Relaxed structures: Fm-3m AgBr(110) on Cmc21 BaZnF4(010)

1 cell of AgBr(110) on 1 of BaZnF4(010), with [1-10] along [100]; the film is strained by +3.8% and +0.4% in the plane and −3.4% along its normal. The learned potential PET-MAD placed the film on the substrate, for up to three pairs of terminations. DFT then relaxed up to 6 Å on each side of the interface, with the rest of the substrate held and the rest of the film rigid, and the same atoms of each slab alone.

The interface (11 Ag, 6 Ba, 11 Br, 24 F and 6 Zn atoms), relaxed in r2SCAN+rVV10:
58
Lattice="4.2128 0 0 0 5.7647 0 0 0 56" pbc="T T F"
F 2.104 4.337 7.044
F 2.106 1.526 7.472
Ba 4.21 2.943 7.984
Zn 2.106 5.641 8.483
F 0.001 5.594 8.738
F 2.108 3.821 9.569
F 2.107 0.862 10.231
F 0.001 2.649 10.972
Zn 2.106 2.677 11.167
Ba 0 5.754 11.947
F 2.106 4.236 12.336
F 2.106 1.475 12.741
F 0 4.358 14.168
F 0 1.354 14.572
Ba 2.106 2.872 14.962
Zn 0 5.557 15.755
F 2.106 5.519 15.927
F 0 3.696 16.636
F 0 0.813 17.436
F 2.106 2.636 18.145
Zn 0 2.674 18.318
Ba 2.106 5.754 19.11
F 0 4.236 19.5
F 0 1.475 19.904
F 2.106 4.358 21.331
F 2.106 1.354 21.736
Ba 4.211 2.867 22.143
Zn 2.105 5.56 22.909
F 4.211 5.538 23.113
F 2.102 3.727 23.807
F 2.103 0.925 24.54
F 4.206 2.679 25.337
Zn 2.102 2.728 25.549
Ba 4.209 0.026 26.114
F 2.123 4.4 26.485
F 2.059 1.535 27.119
Br 0.617 4.941 29.238
Ag 1.045 2.178 29.264
Br 3.088 2.046 31.11
Ag 2.816 4.94 31.094
Ag 0.934 2.049 33.11
Br 0.903 4.929 33.118
Br 3 2.049 35.063
Ag 3 4.931 35.063
Ag 0.894 2.049 37.023
Br 0.894 4.931 37.023
Br 3 2.049 38.984
Ag 3 4.931 38.984
Ag 0.894 2.049 40.945
Br 0.894 4.931 40.945
Br 3 2.049 42.906
Ag 3 4.931 42.906
Ag 0.892 2.058 44.797
Br 0.897 4.943 44.923
Br 2.998 2.068 46.765
Ag 3.009 4.949 47.093
Ag 0.891 2.064 48.496
Br 0.903 4.95 48.928

The strained slab of Fm-3m AgBr(110) alone (11 Ag and 11 Br atoms), relaxed in r2SCAN+rVV10:
22
Lattice="4.2128 0 0 0 5.7647 0 0 0 33.6" pbc="T T F"
Br 0.898 4.47 6.806
Ag 0.895 1.101 7.763
Ag 3.004 4.911 8.629
Br 3.002 2.123 9.097
Br 0.898 4.939 10.904
Ag 0.894 2.049 11.059
Br 3 2.052 12.935
Ag 3 4.935 12.935
Ag 0.894 2.052 14.896
Br 0.894 4.935 14.896
Br 3 2.052 16.856
Ag 3 4.935 16.856
Ag 0.894 2.052 18.817
Br 0.894 4.935 18.817
Br 3 2.052 20.778
Ag 3 4.935 20.778
Ag 0.892 2.062 22.669
Br 0.897 4.946 22.795
Br 2.997 2.072 24.637
Ag 3.008 4.952 24.965
Ag 0.891 2.068 26.368
Br 0.902 4.953 26.801
